Relaxed structures: F-43m CdS(110) on Pnma ScAlO3(001)

3 cells of CdS(110) on 2 of ScAlO3(001), with [1-1-2] along [010]; the film is strained by +2.9% and +0.1% in the plane and −1.4% along its normal. The learned potential PET-MAD placed the film on the substrate, for up to three pairs of terminations. DFT then relaxed up to 6 Å on each side of the interface, with the rest of the substrate held and the rest of the film rigid, and the same atoms of each slab alone.

The interface (32 Al, 33 Cd, 96 O, 33 S and 32 Sc atoms), relaxed in r2SCAN+rVV10:
226
Lattice="0 7.1831 0 -10.4471 0 0 0 0 56" pbc="T T F"
O -9.596 3.776 7.406
O -4.373 3.776 7.406
O -9.599 7 7.406
O -4.376 7 7.406
O -8.007 1.795 7.709
O -2.783 1.795 7.709
Sc -10.104 1.795 8.137
Sc -4.88 1.795 8.137
Sc -5.337 5.388 8.084
Sc -0.114 5.388 8.084
Al -7.958 0.04 8.258
Al -2.734 0.04 8.258
Al -7.958 3.551 8.258
Al -2.734 3.551 8.258
O -7.473 5.387 8.276
O -2.249 5.387 8.276
O -6.29 0.437 9.149
O -1.067 0.437 9.149
O -6.289 3.155 9.149
O -1.066 3.155 9.149
O -8.821 0.362 9.839
O -3.597 0.362 9.839
O -8.818 3.233 9.841
O -3.594 3.233 9.841
O -10.2 5.387 10.08
O -4.976 5.387 10.08
Sc -7.463 1.796 10.545
Sc -2.239 1.796 10.545
Al -5.241 0.008 10.668
Al -0.017 0.008 10.668
Al -5.241 3.584 10.668
Al -0.018 3.584 10.668
Sc -8.224 5.386 10.85
Sc -3.001 5.386 10.85
O -5.457 1.796 11.274
O -0.234 1.796 11.274
O -6.808 4.054 11.637
O -1.584 4.054 11.637
O -6.808 6.722 11.636
O -1.584 6.722 11.636
O -9.431 4.051 12.213
O -4.208 4.051 12.213
O -9.432 6.725 12.213
O -4.208 6.725 12.213
O -8.06 1.796 12.563
O -2.837 1.796 12.563
Sc -5.588 5.387 13.045
Sc -0.365 5.387 13.045
Al -7.835 0 13.149
Al -2.612 0 13.149
Al -7.835 3.592 13.149
Al -2.612 3.592 13.149
Sc -10.082 1.796 13.252
Sc -4.859 1.796 13.252
O -7.61 5.387 13.734
O -2.387 5.387 13.734
O -6.241 0.435 14.089
O -1.018 0.435 14.089
O -6.241 3.157 14.089
O -1.018 3.157 14.089
O -8.853 0.435 14.67
O -3.63 0.435 14.67
O -8.853 3.157 14.67
O -3.63 3.157 14.67
O -10.222 5.387 15.026
O -4.999 5.387 15.026
Sc -7.47 1.796 15.507
Sc -2.247 1.796 15.507
Al -5.223 0 15.611
Al 0 0 15.611
Al -5.223 3.592 15.611
Al 0 3.592 15.611
Sc -8.2 5.387 15.715
Sc -2.977 5.387 15.715
O -5.449 1.796 16.196
O -0.225 1.796 16.196
O -6.817 4.026 16.552
O -1.594 4.026 16.552
O -6.817 6.748 16.552
O -1.594 6.748 16.552
O -9.429 4.026 17.133
O -4.206 4.026 17.133
O -9.429 6.748 17.133
O -4.206 6.748 17.133
O -8.06 1.796 17.489
O -2.837 1.796 17.489
Sc -5.588 5.387 17.97
Sc -0.365 5.387 17.97
Al -7.835 0 18.074
Al -2.612 0 18.074
Al -7.835 3.592 18.074
Al -2.612 3.592 18.074
Sc -10.082 1.796 18.178
Sc -4.859 1.796 18.178
O -7.61 5.387 18.659
O -2.387 5.387 18.659
O -6.241 0.435 19.015
O -1.018 0.435 19.015
O -6.241 3.157 19.015
O -1.018 3.157 19.015
O -8.853 0.435 19.596
O -3.63 0.435 19.596
O -8.853 3.157 19.596
O -3.63 3.157 19.596
O -10.222 5.387 19.952
O -4.999 5.387 19.952
Sc -7.47 1.796 20.433
Sc -2.247 1.796 20.433
Al -5.223 0 20.537
Al 0 0 20.537
Al -5.223 3.592 20.537
Al 0 3.592 20.537
Sc -8.2 5.387 20.641
Sc -2.977 5.387 20.641
O -5.449 1.796 21.122
O -0.225 1.796 21.122
O -1.622 4.035 21.441
O -1.622 6.742 21.445
O -6.808 4.034 21.495
O -6.809 6.733 21.473
O -9.405 4.066 22.036
O -9.408 6.729 22.046
O -4.224 3.998 22.1
O -4.211 6.738 22.085
O -8.082 1.789 22.402
O -2.849 1.8 22.437
Sc -5.583 5.377 22.887
Sc -0.378 5.388 22.886
Al -7.837 0.006 22.972
Al -2.619 0.021 23.038
Al -7.866 3.591 23.013
Al -2.602 3.573 23.015
Sc -10.093 1.769 23.105
Sc -4.839 1.859 23.095
O -7.567 5.398 23.593
O -2.398 5.383 23.579
O -0.936 0.277 23.764
O -0.959 3.258 23.756
O -6.235 0.503 23.856
O -6.249 3.167 23.936
O -8.927 3.057 24.481
O -8.845 0.369 24.58
O -3.65 0.492 24.605
O -3.637 3.234 24.662
O -10.112 5.348 25.063
O -4.986 5.428 25.056
Al -0.109 3.529 25.318
Al -0.136 7.166 25.347
Al -5.297 0.073 25.354
Sc -7.463 1.782 25.393
Al -5.387 3.641 25.497
Sc -2.838 5.227 25.531
Sc -8.03 5.615 25.573
O -0.266 1.745 25.869
Sc -2.32 1.852 25.867
O -5.363 1.863 26.12
O -7.153 3.826 26.235
O -1.701 6.769 26.223
O -1.626 3.842 26.286
O -6.832 7.049 26.268
S -4.879 4.432 28.049
S -9.134 6.302 28.015
Cd -1.195 6.428 28.335
S -2.393 1.518 28.433
Cd -4.88 1.919 28.352
Cd -7.432 4.35 28.395
Cd -8.211 0.456 29.961
S -8.886 2.92 29.953
Cd -1.044 2.913 29.994
S -5.668 0.516 30.23
Cd -4.426 5.477 30.299
S -1.929 5.238 30.361
S -1.966 1.746 32.149
Cd -8.087 4.075 32.116
S -8.922 6.496 32.142
Cd -4.529 1.761 32.175
S -5.512 4.116 32.154
Cd -0.994 6.602 32.272
Cd -8.039 0.533 34.199
S -5.476 0.518 34.199
S -8.959 2.913 34.199
Cd -1.074 2.928 34.199
Cd -4.556 5.322 34.199
S -1.994 5.307 34.199
Cd -4.556 1.73 36.242
S -1.994 1.716 36.242
Cd -8.039 4.125 36.242
S -5.476 4.11 36.242
S -8.959 6.505 36.242
Cd -1.074 6.519 36.242
Cd -8.039 0.533 38.285
S -5.476 0.518 38.285
S -8.959 2.913 38.285
Cd -1.074 2.928 38.285
Cd -4.556 5.322 38.285
S -1.994 5.307 38.285
Cd -4.556 1.73 40.329
S -1.994 1.716 40.328
Cd -8.039 4.125 40.329
S -5.476 4.11 40.328
S -8.959 6.505 40.328
Cd -1.074 6.519 40.329
Cd -8.039 0.533 42.372
S -5.476 0.518 42.372
S -8.959 2.913 42.372
Cd -1.074 2.928 42.372
Cd -4.556 5.322 42.372
S -1.994 5.307 42.372
S -1.965 1.744 44.442
Cd -4.523 1.759 44.356
S -5.447 4.139 44.442
Cd -8.005 4.154 44.356
S -8.93 6.533 44.442
Cd -1.041 6.548 44.356
S -5.454 0.539 46.407
S -8.937 2.933 46.407
S -1.972 5.327 46.407
Cd -8.012 0.566 46.55
Cd -1.047 2.96 46.55
Cd -4.529 5.354 46.55
Cd -4.266 2.074 47.983
Cd -7.748 4.468 47.983
Cd -0.783 6.862 47.983
S -1.897 1.797 48.603
S -5.38 4.191 48.603
S -8.862 6.585 48.603

The strained slab of F-43m CdS(110) alone (33 Cd and 33 S atoms), relaxed in r2SCAN+rVV10:
66
Lattice="0 7.1831 0 -10.4471 0 0 0 0 34.56" pbc="T T F"
S -1.908 1.786 6.962
S -5.389 4.181 6.963
S -8.873 6.576 6.963
Cd -4.275 2.066 7.583
Cd -7.757 4.461 7.584
Cd -0.793 6.853 7.583
Cd -8.02 0.561 9.017
Cd -1.056 2.954 9.016
Cd -4.537 5.349 9.016
S -5.462 0.533 9.16
S -8.946 2.929 9.16
S -1.98 5.321 9.16
S -1.974 1.74 11.125
S -5.455 4.135 11.124
S -8.938 6.529 11.124
Cd -4.531 1.756 11.209
Cd -8.013 4.151 11.209
Cd -1.049 6.544 11.208
Cd -8.047 0.529 13.193
S -5.485 0.515 13.193
S -8.967 2.909 13.193
Cd -1.083 2.924 13.193
Cd -4.565 5.318 13.193
S -2.002 5.303 13.193
Cd -4.565 1.726 15.236
S -2.002 1.712 15.236
Cd -8.047 4.121 15.236
S -5.485 4.106 15.236
S -8.967 6.501 15.236
Cd -1.083 6.515 15.236
Cd -8.047 0.529 17.28
S -5.485 0.515 17.279
S -8.967 2.909 17.279
Cd -1.083 2.924 17.28
Cd -4.565 5.318 17.28
S -2.002 5.303 17.279
Cd -4.565 1.726 19.323
S -2.002 1.712 19.323
Cd -8.047 4.121 19.323
S -5.485 4.106 19.323
S -8.967 6.501 19.323
Cd -1.083 6.515 19.323
Cd -8.047 0.529 21.366
S -5.485 0.515 21.366
S -8.967 2.909 21.366
Cd -1.083 2.924 21.366
Cd -4.565 5.318 21.366
S -2.002 5.303 21.366
S -1.974 1.74 23.436
Cd -4.531 1.755 23.35
Cd -8.014 4.15 23.35
S -5.456 4.135 23.436
S -8.938 6.529 23.436
Cd -1.049 6.544 23.35
S -5.463 0.535 25.401
S -8.945 2.929 25.401
S -1.98 5.324 25.401
Cd -8.02 0.561 25.544
Cd -1.056 2.956 25.544
Cd -4.538 5.35 25.544
Cd -4.274 2.07 26.977
Cd -7.757 4.464 26.977
Cd -0.792 6.858 26.977
S -1.906 1.793 27.597
S -5.388 4.187 27.597
S -8.87 6.581 27.597
